Relaxed point defects in Ga4Mg5Li2Te12 (I-4)

Each is one defect in a periodic cell, named by the atoms that it adds and removes. Nearby atoms may have rearranged, and its site needn't be the most stable one. Unless it was free, the lattice is the bulk crystal's, which may come from another functional.

Ga in place of one Mg atom (Ga37Li18Mg44Te108, charge +1), relaxed in r2SCAN:
207
Lattice="18.8991 0 0 0 18.8991 0 9.4496 9.4496 18.5874" pbc="T T T"
Ga 0.002 0.001 0.001
Ga 12.581 6.307 0.004
Ga 6.32 12.592 0.004
Te 1.539 1.707 1.317
Te 7.836 1.704 1.311
Te 14.134 1.712 1.316
Te 4.764 4.597 1.318
Te 17.359 4.596 1.319
Te 1.54 8.006 1.31
Te 7.852 7.994 1.317
Te 11.048 10.906 1.321
Te 17.364 10.897 1.312
Te 1.541 14.304 1.32
Te 14.136 14.305 1.317
Te 4.764 17.188 1.317
Te 11.064 17.197 1.314
Te 17.364 17.196 1.318
Te 11.047 4.619 1.351
Te 14.09 8.007 1.377
Te 4.81 10.893 1.377
Te 7.851 14.282 1.353
Ga 6.291 3.134 2.905
Ga 12.601 3.15 2.915
Ga 18.897 3.148 2.912
Mg 3.134 6.289 2.878
Mg 9.41 6.287 2.912
Mg 15.755 6.296 2.897
Ga 6.311 9.381 2.932
Ga 12.589 9.517 2.933
Ga 18.902 9.451 2.902
Mg 3.146 12.606 2.898
Mg 9.49 12.616 2.915
Mg 15.767 12.613 2.877
Ga 6.297 15.75 2.917
Ga 12.609 15.766 2.906
Ga 18.903 15.753 2.912
Mg 3.145 18.896 2.885
Mg 9.449 18.901 2.881
Mg 15.755 18.905 2.885
Te 7.793 4.645 4.477
Te 14.084 4.679 4.474
Te 20.397 4.665 4.468
Te 4.79 7.917 4.483
Te 17.411 7.931 4.459
Te 14.113 10.982 4.481
Te 20.394 10.968 4.461
Te 4.818 14.22 4.476
Te 17.406 14.234 4.468
Te 11.11 14.255 4.48
Te 7.794 17.271 4.463
Te 14.104 17.27 4.464
Te 20.406 17.259 4.47
Te 4.8 20.527 4.466
Te 11.109 20.525 4.463
Te 17.397 20.538 4.469
Te 11.038 8.002 4.557
Te 7.859 10.9 4.558
Li 6.312 6.298 6.046
Li 12.594 12.602 6.045
Mg 9.449 3.122 6.111
Mg 3.161 3.158 6.111
Mg 15.745 3.155 6.116
Li 12.603 6.302 6.097
Li 18.899 6.296 6.071
Mg 15.774 9.445 6.111
Mg 3.129 9.453 6.114
Ga 9.449 9.451 6.118
Li 6.296 12.596 6.102
Li 18.901 12.601 6.071
Mg 3.154 15.741 6.119
Mg 15.741 15.739 6.111
Mg 9.452 15.776 6.113
Li 6.297 18.899 6.074
Li 12.605 18.897 6.073
Li 18.901 18.899 6.072
Te 7.983 7.837 7.645
Te 10.917 11.064 7.644
Te 4.702 4.848 7.716
Te 10.999 4.812 7.704
Te 17.289 4.823 7.721
Te 14.242 7.759 7.706
Te 20.514 7.768 7.721
Te 4.66 11.139 7.711
Te 17.287 11.129 7.72
Te 7.902 14.087 7.707
Te 14.198 14.051 7.718
Te 20.51 14.072 7.726
Te 4.681 17.429 7.72
Te 10.985 17.435 7.727
Te 17.275 17.419 7.715
Te 7.917 20.363 7.727
Te 14.22 20.367 7.719
Te 20.527 20.377 7.716
Ga 9.521 6.302 9.273
Ga 15.767 6.286 9.297
Ga 22.047 6.297 9.285
Mg 12.623 9.406 9.262
Mg 18.899 9.448 9.295
Mg 6.276 9.49 9.269
Ga 9.38 12.596 9.276
Ga 15.751 12.597 9.284
Ga 22.03 12.608 9.301
Mg 6.283 15.765 9.304
Mg 12.601 15.752 9.285
Mg 18.893 15.753 9.295
Ga 9.45 18.898 9.301
Ga 15.751 18.893 9.288
Ga 22.047 18.901 9.29
Mg 6.297 22.044 9.282
Mg 12.614 22.03 9.302
Mg 18.904 22.042 9.293
Te 23.546 7.835 10.827
Te 14.249 11.061 10.824
Te 10.92 14.08 10.811
Te 7.979 23.717 10.807
Te 10.936 7.846 10.852
Te 17.22 7.83 10.862
Te 7.965 11.052 10.856
Te 20.575 11.064 10.865
Te 17.213 14.124 10.859
Te 23.518 14.129 10.863
Te 7.98 17.362 10.867
Te 14.273 17.365 10.86
Te 20.579 17.368 10.86
Te 10.917 20.433 10.868
Te 17.218 20.427 10.858
Te 23.525 20.432 10.859
Te 14.279 23.666 10.86
Te 20.584 23.669 10.859
Li 9.451 9.448 12.514
Li 22.061 9.443 12.499
Li 15.735 9.455 12.496
Mg 12.595 12.583 12.471
Mg 18.894 12.597 12.474
Mg 25.186 12.604 12.482
Li 9.456 15.722 12.492
Li 15.745 15.747 12.508
Li 22.046 15.753 12.512
Mg 12.597 18.893 12.474
Mg 18.898 18.898 12.467
Mg 25.2 18.903 12.474
Li 15.752 22.045 12.51
Li 9.441 22.075 12.49
Li 22.054 22.051 12.509
Mg 12.612 25.191 12.479
Mg 18.902 25.197 12.472
Mg 25.204 25.212 12.47
Te 7.821 7.954 14.116
Te 14.12 7.951 14.116
Te 20.42 7.954 14.112
Te 11.08 10.94 14.118
Te 17.378 10.939 14.114
Te 23.68 10.942 14.119
Te 7.814 14.25 14.118
Te 14.11 14.245 14.108
Te 20.415 14.251 14.117
Te 11.075 17.233 14.112
Te 17.382 17.242 14.111
Te 23.682 17.248 14.118
Te 14.118 20.547 14.115
Te 7.824 20.56 14.111
Te 20.417 20.551 14.109
Te 11.086 23.545 14.117
Te 17.384 23.543 14.118
Te 23.692 23.551 14.109
Ga 12.6 9.443 15.674
Ga 18.899 9.446 15.672
Ga 25.2 9.449 15.675
Mg 9.448 12.597 15.697
Mg 15.746 12.594 15.69
Mg 22.048 12.602 15.698
Ga 12.595 15.743 15.67
Ga 18.894 15.745 15.667
Ga 25.198 15.754 15.675
Mg 9.45 18.898 15.698
Mg 15.751 18.894 15.689
Mg 22.049 18.904 15.69
Ga 12.603 22.041 15.673
Ga 18.907 22.049 15.666
Ga 25.204 22.051 15.67
Mg 9.453 25.199 15.698
Mg 15.752 25.195 15.697
Mg 22.053 25.202 15.69
Te 14.045 10.983 17.267
Te 20.342 10.99 17.269
Te 26.645 10.985 17.268
Te 11.152 14.21 17.269
Te 17.46 14.2 17.266
Te 23.743 14.228 17.279
Te 14.045 17.286 17.268
Te 20.339 17.288 17.263
Te 26.633 17.292 17.278
Te 11.168 20.503 17.276
Te 17.459 20.511 17.261
Te 23.754 20.51 17.27
Te 14.057 23.568 17.277
Te 20.34 23.593 17.267
Te 26.649 23.584 17.269
Te 11.156 26.809 17.27
Te 17.458 26.803 17.271
Te 23.755 26.81 17.269
Ga 22.05 9.453 18.582
Ga 15.746 15.735 18.569
Ga 28.345 15.75 18.585
Ga 9.459 22.048 18.584
Ga 22.054 22.062 18.572
Ga 15.75 28.343 18.581

Mg in place of one Li atom (Ga36Li17Mg46Te108, charge +1), relaxed in r2SCAN:
207
Lattice="18.8991 0 0 0 18.8991 0 9.4496 9.4496 18.5874" pbc="T T T"
Ga 12.6 6.301 0
Ga 6.301 12.598 -0.002
Te 1.546 1.7 1.309
Te 7.843 1.706 1.312
Te 14.13 1.711 1.312
Te 4.763 4.594 1.312
Te 11.057 4.596 1.315
Te 17.36 4.591 1.317
Te 1.537 8.007 1.314
Te 7.842 8.01 1.313
Te 14.137 8.01 1.315
Te 4.763 10.892 1.314
Te 11.059 10.891 1.315
Te 17.363 10.895 1.315
Te 1.537 14.31 1.317
Te 7.845 14.306 1.311
Te 14.135 14.306 1.313
Te 4.769 17.188 1.312
Te 11.056 17.195 1.314
Te 17.351 17.199 1.314
Ga 6.314 3.162 2.902
Ga 12.587 3.152 2.911
Ga 18.94 3.181 2.881
Mg 3.167 6.317 2.877
Mg 9.451 6.308 2.889
Mg 15.747 6.313 2.888
Ga 12.595 9.449 2.912
Ga 6.305 9.452 2.911
Ga 18.899 9.45 2.911
Mg 3.153 12.59 2.886
Mg 9.448 12.595 2.888
Mg 15.732 12.586 2.878
Ga 6.314 15.748 2.908
Ga 12.582 15.736 2.903
Ga 18.857 15.718 2.884
Mg 3.197 18.927 2.857
Mg 9.45 18.901 2.89
Mg 15.7 18.873 2.86
Te 7.801 4.67 4.469
Te 14.101 4.665 4.461
Te 20.399 4.68 4.469
Te 4.809 7.935 4.47
Te 11.105 7.933 4.472
Te 17.402 7.936 4.468
Te 7.798 10.967 4.469
Te 14.093 10.965 4.47
Te 20.399 10.965 4.465
Te 4.805 14.233 4.459
Te 11.099 14.228 4.472
Te 17.4 14.218 4.471
Te 20.438 17.235 4.452
Te 7.801 17.264 4.47
Te 14.08 17.264 4.468
Te 4.818 20.532 4.465
Te 11.101 20.534 4.472
Te 17.361 20.565 4.452
Mg 3.188 3.181 6.077
Mg 9.448 3.153 6.119
Li 6.302 6.3 6.076
Li 12.6 6.298 6.075
Li 18.898 6.314 6.074
Mg 3.154 9.449 6.112
Mg 9.45 9.449 6.117
Mg 15.744 9.448 6.115
Li 6.302 12.598 6.074
Li 12.597 12.597 6.076
Li 18.901 12.583 6.074
Mg 9.451 15.747 6.119
Mg 15.71 15.716 6.079
Li 6.313 18.899 6.074
Li 12.585 18.898 6.075
Mg 18.899 18.899 6.077
Mg 15.715 3.188 6.156
Mg 3.185 15.707 6.152
Te 4.683 4.827 7.73
Te 10.98 4.831 7.722
Te 17.28 4.846 7.725
Te 7.918 7.768 7.722
Te 14.212 7.771 7.725
Te 20.519 7.771 7.721
Te 4.688 11.123 7.721
Te 10.983 11.129 7.724
Te 17.281 11.125 7.72
Te 20.521 14.049 7.724
Te 7.92 14.066 7.722
Te 14.215 14.07 7.731
Te 4.697 17.42 7.723
Te 10.981 17.43 7.726
Te 17.253 17.387 7.748
Te 7.919 20.367 7.724
Te 14.203 20.372 7.726
Te 20.547 20.408 7.748
Ga 9.447 6.3 9.294
Ga 15.737 6.315 9.304
Ga 22.049 6.31 9.293
Mg 6.307 9.446 9.293
Mg 12.59 9.448 9.295
Mg 18.899 9.448 9.292
Ga 9.451 12.595 9.294
Ga 15.748 12.585 9.292
Ga 22.062 12.578 9.302
Mg 6.318 15.73 9.306
Mg 12.586 15.746 9.292
Mg 18.929 15.695 9.317
Ga 22.081 18.848 9.322
Ga 9.449 18.898 9.297
Ga 15.718 18.945 9.324
Mg 6.31 22.048 9.29
Mg 12.581 22.064 9.306
Mg 18.868 22.098 9.318
Te 10.916 7.829 10.865
Te 17.222 7.835 10.864
Te 23.522 7.833 10.86
Te 7.981 11.065 10.863
Te 14.274 11.063 10.862
Te 20.575 11.063 10.863
Te 10.919 14.13 10.863
Te 17.214 14.126 10.862
Te 23.519 14.128 10.862
Te 7.979 17.366 10.865
Te 14.284 17.367 10.857
Te 20.566 17.359 10.866
Te 10.919 20.43 10.865
Te 17.231 20.435 10.868
Te 23.513 20.427 10.855
Te 7.976 23.664 10.862
Te 14.278 23.666 10.864
Te 20.583 23.668 10.863
Li 9.448 9.448 12.512
Li 15.746 9.449 12.512
Li 22.05 9.448 12.51
Mg 12.596 12.597 12.472
Mg 18.899 12.594 12.476
Mg 25.202 12.594 12.472
Li 9.45 15.746 12.512
Li 15.75 15.747 12.513
Li 22.054 15.739 12.517
Mg 12.595 18.902 12.476
Mg 18.898 18.896 12.494
Mg 25.201 18.892 12.476
Li 9.447 22.05 12.511
Li 22.047 22.047 12.513
Li 15.743 22.055 12.518
Mg 12.594 25.2 12.472
Mg 18.898 25.202 12.476
Mg 25.199 25.197 12.471
Te 14.115 7.949 14.115
Te 7.815 7.952 14.118
Te 20.419 7.952 14.115
Te 11.082 10.941 14.12
Te 17.38 10.942 14.116
Te 23.681 10.944 14.115
Te 20.415 14.249 14.115
Te 7.815 14.251 14.115
Te 14.115 14.251 14.113
Te 11.084 17.242 14.115
Te 17.38 17.24 14.118
Te 23.681 17.242 14.116
Te 7.815 20.551 14.115
Te 14.115 20.551 14.115
Te 20.417 20.552 14.116
Te 11.083 23.542 14.115
Te 17.383 23.544 14.115
Te 23.683 23.542 14.115
Ga 12.605 9.45 15.671
Ga 18.9 9.448 15.672
Ga 25.193 9.445 15.67
Mg 9.452 12.602 15.691
Mg 15.75 12.6 15.695
Mg 22.051 12.598 15.695
Ga 12.603 15.749 15.673
Ga 18.902 15.745 15.676
Ga 25.199 15.746 15.674
Mg 9.45 18.898 15.694
Mg 15.749 18.9 15.696
Mg 22.05 18.896 15.696
Ga 12.598 22.048 15.674
Ga 18.896 22.048 15.675
Ga 25.196 22.044 15.674
Mg 9.447 25.194 15.691
Mg 15.748 25.199 15.695
Mg 22.049 25.196 15.695
Te 14.043 10.99 17.273
Te 20.341 10.99 17.269
Te 26.644 10.984 17.267
Te 11.158 14.207 17.27
Te 17.457 14.208 17.27
Te 23.754 14.209 17.271
Te 14.045 17.288 17.27
Te 20.343 17.286 17.269
Te 26.641 17.289 17.27
Te 11.157 20.507 17.272
Te 17.456 20.507 17.269
Te 23.755 20.506 17.271
Te 14.045 23.586 17.269
Te 20.343 23.586 17.268
Te 26.639 23.589 17.27
Te 11.154 26.81 17.267
Te 17.459 26.804 17.269
Te 23.757 26.805 17.274
Ga 9.448 9.448 18.569
Ga 22.043 9.445 18.577
Ga 15.757 9.451 18.577
Ga 9.455 15.754 18.576
Ga 15.755 15.753 18.584
Ga 9.444 22.045 18.575
Ga 22.045 22.044 18.583

Li in place of one Mg atom (Ga36Li19Mg44Te108, charge -1), relaxed in r2SCAN:
207
Lattice="18.8991 0 0 0 18.8991 0 9.4496 9.4496 18.5874" pbc="T T T"
Ga 6.3 12.602 0.005
Ga 12.602 12.6 0.004
Te 1.528 1.698 1.31
Te 7.831 1.7 1.324
Te 14.141 1.709 1.316
Te 4.759 4.593 1.316
Te 11.068 4.604 1.326
Te 17.37 4.606 1.311
Te 1.54 8.014 1.32
Te 7.836 8.002 1.328
Te 14.139 8.007 1.324
Te 4.764 10.9 1.326
Te 11.063 10.897 1.327
Te 17.366 10.904 1.328
Te 1.536 14.302 1.327
Te 7.838 14.308 1.325
Te 14.138 14.304 1.325
Te 4.761 17.197 1.325
Te 11.065 17.202 1.33
Te 17.361 17.191 1.32
Ga 12.604 3.147 2.913
Ga 6.295 3.155 2.914
Ga 18.899 3.152 2.894
Mg 3.14 6.302 2.878
Mg 9.453 6.301 2.896
Mg 15.765 6.296 2.883
Ga 6.299 9.45 2.919
Ga 12.603 9.447 2.918
Ga 18.907 9.445 2.912
Mg 3.148 12.602 2.897
Mg 9.45 12.603 2.895
Mg 15.752 12.603 2.897
Ga 6.295 15.754 2.918
Ga 12.6 15.751 2.919
Ga 18.892 15.758 2.912
Mg 3.134 18.91 2.882
Mg 9.446 18.902 2.896
Mg 15.76 18.902 2.879
Te 7.801 4.665 4.474
Te 14.101 4.669 4.469
Te 20.398 4.665 4.466
Te 4.799 7.931 4.469
Te 11.101 7.937 4.479
Te 17.403 7.937 4.476
Te 7.801 10.967 4.475
Te 14.099 10.967 4.475
Te 20.398 10.967 4.475
Te 4.804 14.233 4.478
Te 11.103 14.233 4.477
Te 17.405 14.233 4.477
Te 7.8 17.263 4.477
Te 14.103 17.27 4.467
Te 20.4 17.264 4.474
Te 4.801 20.53 4.472
Te 11.103 20.532 4.475
Te 17.403 20.537 4.467
Mg 9.45 3.149 6.119
Mg 15.752 3.148 6.111
Mg 3.147 3.152 6.111
Li 6.301 6.302 6.077
Li 12.603 6.3 6.078
Li 18.903 6.299 6.074
Mg 15.752 9.45 6.119
Mg 3.153 9.452 6.118
Mg 9.45 9.453 6.128
Li 6.303 12.6 6.085
Li 12.598 12.597 6.085
Li 18.901 12.599 6.08
Mg 9.447 15.745 6.128
Mg 15.746 15.747 6.117
Mg 3.148 15.75 6.121
Li 6.297 18.898 6.079
Li 12.599 18.895 6.078
Li 18.896 18.9 6.072
Te 4.681 4.829 7.725
Te 10.981 4.829 7.726
Te 17.283 4.828 7.724
Te 7.914 7.773 7.732
Te 14.217 7.773 7.73
Te 20.52 7.772 7.726
Te 4.682 11.128 7.73
Te 10.98 11.129 7.737
Te 17.281 11.13 7.728
Te 7.92 14.067 7.738
Te 14.216 14.072 7.731
Te 20.519 14.069 7.73
Te 4.683 17.425 7.732
Te 10.983 17.426 7.731
Te 17.28 17.427 7.725
Te 7.918 20.37 7.726
Te 14.219 20.37 7.724
Te 20.516 20.371 7.725
Ga 9.452 6.303 9.3
Ga 15.75 6.299 9.295
Ga 22.053 6.303 9.298
Mg 6.307 9.462 9.31
Mg 12.6 9.454 9.307
Mg 18.9 9.452 9.295
Ga 9.451 12.598 9.323
Ga 15.744 12.595 9.304
Ga 22.055 12.604 9.306
Mg 6.299 15.743 9.308
Mg 12.589 15.737 9.311
Mg 18.897 15.747 9.295
Ga 9.446 18.895 9.3
Ga 15.745 18.894 9.297
Ga 22.047 18.899 9.295
Mg 12.598 22.047 9.293
Mg 18.899 22.049 9.295
Mg 6.3 22.05 9.293
Te 10.918 7.831 10.868
Te 17.222 7.832 10.861
Te 23.521 7.833 10.867
Te 7.973 11.072 10.883
Te 14.276 11.073 10.872
Te 20.575 11.067 10.866
Te 10.927 14.124 10.885
Te 17.222 14.131 10.865
Te 23.523 14.124 10.875
Te 7.982 17.365 10.869
Te 14.275 17.366 10.867
Te 20.575 17.365 10.863
Te 10.924 20.429 10.863
Te 17.22 20.429 10.863
Te 23.521 20.431 10.859
Te 7.974 23.668 10.864
Te 14.277 23.665 10.86
Te 20.577 23.667 10.864
Li 15.747 9.448 12.514
Li 9.471 9.463 12.538
Li 22.053 9.455 12.52
Mg 12.58 12.566 12.527
Mg 18.898 12.599 12.478
Mg 25.221 12.63 12.526
Li 9.431 15.735 12.541
Li 15.743 15.743 12.52
Li 22.052 15.751 12.515
Mg 12.593 18.892 12.485
Mg 18.899 18.897 12.473
Mg 25.194 18.893 12.474
Li 9.45 22.049 12.509
Li 15.749 22.049 12.512
Li 22.051 22.048 12.512
Mg 12.604 25.202 12.475
Mg 18.898 25.2 12.473
Mg 25.205 25.207 12.485
Te 14.128 7.937 14.115
Te 7.809 7.955 14.124
Te 20.413 7.951 14.115
Te 17.381 10.947 14.122
Te 23.683 10.94 14.124
Te 11.057 10.958 14.145
Te 7.844 14.24 14.143
Te 20.417 14.249 14.12
Te 14.115 14.257 14.126
Te 11.09 17.244 14.125
Te 17.386 17.246 14.117
Te 23.673 17.26 14.117
Te 7.818 20.55 14.112
Te 14.118 20.552 14.117
Te 20.414 20.551 14.116
Te 11.082 23.546 14.115
Te 17.385 23.545 14.118
Te 23.682 23.544 14.118
Ga 12.567 9.462 15.624
Ga 25.233 15.735 15.624
Ga 18.9 9.451 15.677
Ga 25.217 9.47 15.711
Li 9.452 12.601 15.71
Mg 15.735 12.602 15.7
Mg 22.065 12.598 15.699
Ga 12.58 15.727 15.711
Ga 18.899 15.745 15.677
Mg 9.445 18.882 15.694
Mg 15.75 18.896 15.698
Mg 22.05 18.896 15.693
Ga 12.595 22.047 15.672
Ga 18.9 22.047 15.674
Ga 25.204 22.046 15.671
Mg 9.454 25.217 15.694
Mg 15.749 25.201 15.694
Mg 22.051 25.203 15.697
Te 14.041 10.972 17.252
Te 20.346 10.989 17.271
Te 26.647 11 17.257
Te 11.149 14.201 17.257
Te 17.455 14.208 17.273
Te 23.759 14.227 17.253
Te 14.056 17.297 17.268
Te 20.344 17.288 17.269
Te 26.645 17.279 17.262
Te 11.152 20.507 17.265
Te 17.454 20.512 17.271
Te 23.752 20.513 17.268
Te 14.047 23.583 17.267
Te 20.347 23.585 17.268
Te 26.648 23.588 17.263
Te 11.154 26.819 17.263
Te 17.456 26.808 17.27
Te 23.744 26.799 17.269
Ga 28.316 9.467 18.545
Ga 9.483 15.736 18.549
Ga 22.057 9.448 18.584
Ga 15.739 9.453 18.575
Ga 22.061 15.746 18.576
Ga 15.744 15.752 18.584
Ga 9.452 22.05 18.584

Mg in place of one Ga atom (Ga35Li18Mg46Te108, charge -1), relaxed in r2SCAN:
207
Lattice="18.8991 0 0 0 18.8991 0 9.4496 9.4496 18.5874" pbc="T T T"
Ga 6.295 0.003 -0.001
Ga 6.305 6.306 0.008
Ga 12.606 6.293 -0.001
Ga 0.003 12.599 0
Ga 6.304 12.601 0.014
Ga 12.599 12.597 0.012
Ga 12.596 18.892 0.006
Te 1.536 1.707 1.313
Te 7.831 1.717 1.311
Te 14.137 1.702 1.318
Te 4.762 4.599 1.319
Te 11.069 4.58 1.31
Te 17.366 4.595 1.315
Te 1.541 8.002 1.312
Te 7.841 8.009 1.324
Te 14.145 8 1.31
Te 4.769 10.89 1.324
Te 11.059 10.899 1.33
Te 17.37 10.89 1.313
Te 1.531 14.311 1.312
Te 7.843 14.304 1.33
Te 14.131 14.311 1.322
Te 4.755 17.2 1.312
Te 11.059 17.192 1.323
Te 17.362 17.198 1.315
Ga 12.601 3.144 2.917
Ga 18.9 3.149 2.911
Ga 6.298 3.155 2.916
Mg 3.156 6.307 2.891
Mg 9.452 6.287 2.875
Mg 15.752 6.299 2.887
Ga 12.605 9.441 2.911
Ga 18.904 9.444 2.912
Ga 6.315 9.459 2.932
Mg 3.141 12.599 2.875
Mg 9.451 12.602 2.923
Mg 15.76 12.603 2.874
Ga 12.585 15.741 2.931
Ga 6.295 15.758 2.912
Ga 18.896 15.754 2.913
Mg 3.147 18.902 2.888
Mg 9.45 18.913 2.877
Mg 15.745 18.895 2.89
Te 11.109 7.902 4.438
Te 14.131 10.956 4.438
Te 4.77 14.245 4.439
Te 7.792 17.298 4.437
Te 7.801 4.665 4.471
Te 14.103 4.663 4.466
Te 20.401 4.667 4.463
Te 4.805 7.933 4.474
Te 17.409 7.926 4.467
Te 7.807 10.956 4.492
Te 20.401 10.961 4.466
Te 11.097 14.245 4.496
Te 17.401 14.237 4.467
Te 14.101 17.263 4.471
Te 20.393 17.272 4.466
Te 4.798 20.535 4.467
Te 11.103 20.532 4.474
Te 17.401 20.531 4.465
Mg 9.449 3.147 6.127
Mg 15.748 3.144 6.118
Mg 3.15 3.153 6.118
Li 6.308 6.305 6.085
Li 12.601 6.294 6.074
Li 18.902 6.294 6.074
Mg 3.155 9.45 6.128
Mg 9.508 9.44 6.129
Mg 15.754 9.445 6.117
Li 6.272 12.628 6.058
Li 12.629 12.57 6.058
Li 18.9 12.598 6.072
Mg 15.746 15.747 6.129
Mg 3.145 15.753 6.119
Mg 9.393 15.762 6.129
Li 6.297 18.902 6.075
Li 12.596 18.89 6.084
Li 18.897 18.903 6.075
Te 11.072 11.071 7.643
Te 7.832 14.128 7.64
Te 4.682 4.825 7.726
Te 10.979 4.83 7.727
Te 17.29 4.817 7.719
Te 7.917 7.779 7.724
Te 14.236 7.75 7.72
Te 20.512 7.763 7.725
Te 4.685 11.12 7.728
Te 17.283 11.129 7.721
Te 14.215 14.077 7.729
Te 20.516 14.067 7.723
Te 4.665 17.444 7.721
Te 10.986 17.419 7.724
Te 17.287 17.434 7.726
Te 7.92 20.363 7.729
Te 14.218 20.37 7.727
Te 20.51 20.378 7.722
Mg 12.599 9.461 9.248
Mg 6.3 15.732 9.249
Ga 9.448 6.321 9.292
Ga 15.755 6.289 9.286
Ga 22.041 6.29 9.298
Mg 6.305 9.453 9.34
Mg 18.897 9.45 9.291
Mg 9.449 12.598 9.295
Ga 15.736 12.595 9.293
Ga 22.062 12.6 9.294
Mg 12.59 15.741 9.34
Mg 18.9 15.745 9.292
Ga 9.452 18.873 9.294
Ga 15.756 18.904 9.3
Ga 22.043 18.904 9.289
Mg 6.307 22.048 9.295
Mg 12.59 22.045 9.295
Mg 18.898 22.047 9.293
Te 10.931 7.839 10.857
Te 17.222 7.825 10.86
Te 23.496 7.812 10.868
Te 7.915 10.98 10.945
Te 14.28 11.063 10.864
Te 20.575 11.065 10.86
Te 17.221 14.129 10.858
Te 23.518 14.131 10.865
Te 10.982 14.214 10.946
Te 7.969 17.355 10.858
Te 14.298 17.381 10.868
Te 20.575 17.369 10.862
Te 10.916 20.424 10.863
Te 17.229 20.439 10.866
Te 23.518 20.434 10.86
Te 7.981 23.669 10.862
Te 14.281 23.659 10.859
Te 20.568 23.656 10.866
Li 9.421 9.425 12.526
Li 22.04 9.445 12.514
Li 15.748 9.45 12.505
Mg 25.18 12.54 12.46
Mg 18.897 12.597 12.464
Mg 12.618 12.653 12.459
Li 15.756 15.749 12.513
Li 22.05 15.745 12.506
Li 9.477 15.769 12.529
Mg 12.601 18.897 12.468
Mg 18.901 18.899 12.47
Mg 25.201 18.89 12.457
Li 9.449 22.048 12.509
Li 22.047 22.045 12.51
Li 15.751 22.05 12.51
Mg 12.597 25.203 12.455
Mg 18.895 25.195 12.47
Mg 25.196 25.196 12.467
Te 7.807 7.919 14.147
Te 14.117 7.948 14.114
Te 20.412 7.944 14.122
Te 17.384 10.945 14.119
Te 11.099 10.953 14.093
Te 7.803 14.24 14.095
Te 20.414 14.248 14.118
Te 17.386 17.249 14.121
Te 23.683 17.244 14.116
Te 11.091 17.273 14.149
Te 7.813 20.547 14.116
Te 20.418 20.548 14.121
Te 14.122 20.552 14.117
Te 11.089 23.546 14.116
Te 17.381 23.544 14.122
Te 23.678 23.54 14.118
Te 23.646 10.937 14.152
Te 14.152 14.255 14.152
Ga 18.895 9.444 15.675
Ga 25.19 9.441 15.676
Ga 12.594 9.461 15.656
Mg 9.45 12.596 15.663
Mg 15.765 12.599 15.716
Mg 22.033 12.596 15.715
Ga 18.903 15.749 15.674
Ga 25.207 15.731 15.657
Ga 12.609 15.751 15.676
Mg 9.447 18.908 15.711
Mg 15.75 18.9 15.7
Mg 22.054 18.893 15.696
Ga 12.606 22.05 15.671
Ga 18.899 22.045 15.677
Ga 25.195 22.043 15.673
Mg 9.454 25.187 15.709
Mg 15.746 25.201 15.697
Mg 22.049 25.193 15.699
Te 14.045 10.987 17.266
Te 20.331 10.977 17.282
Te 26.648 10.989 17.256
Te 11.151 14.204 17.256
Te 17.467 14.219 17.283
Te 23.754 14.207 17.266
Te 14.051 17.29 17.277
Te 20.35 17.284 17.271
Te 26.64 17.278 17.263
Te 11.162 20.517 17.274
Te 17.453 20.512 17.274
Te 23.75 20.509 17.273
Te 14.05 23.584 17.272
Te 20.345 23.581 17.273
Te 26.641 23.577 17.273
Te 11.161 26.816 17.263
Te 17.45 26.807 17.274
Te 23.748 26.802 17.277
Ga 9.449 9.451 18.576
Ga 9.454 15.745 18.576
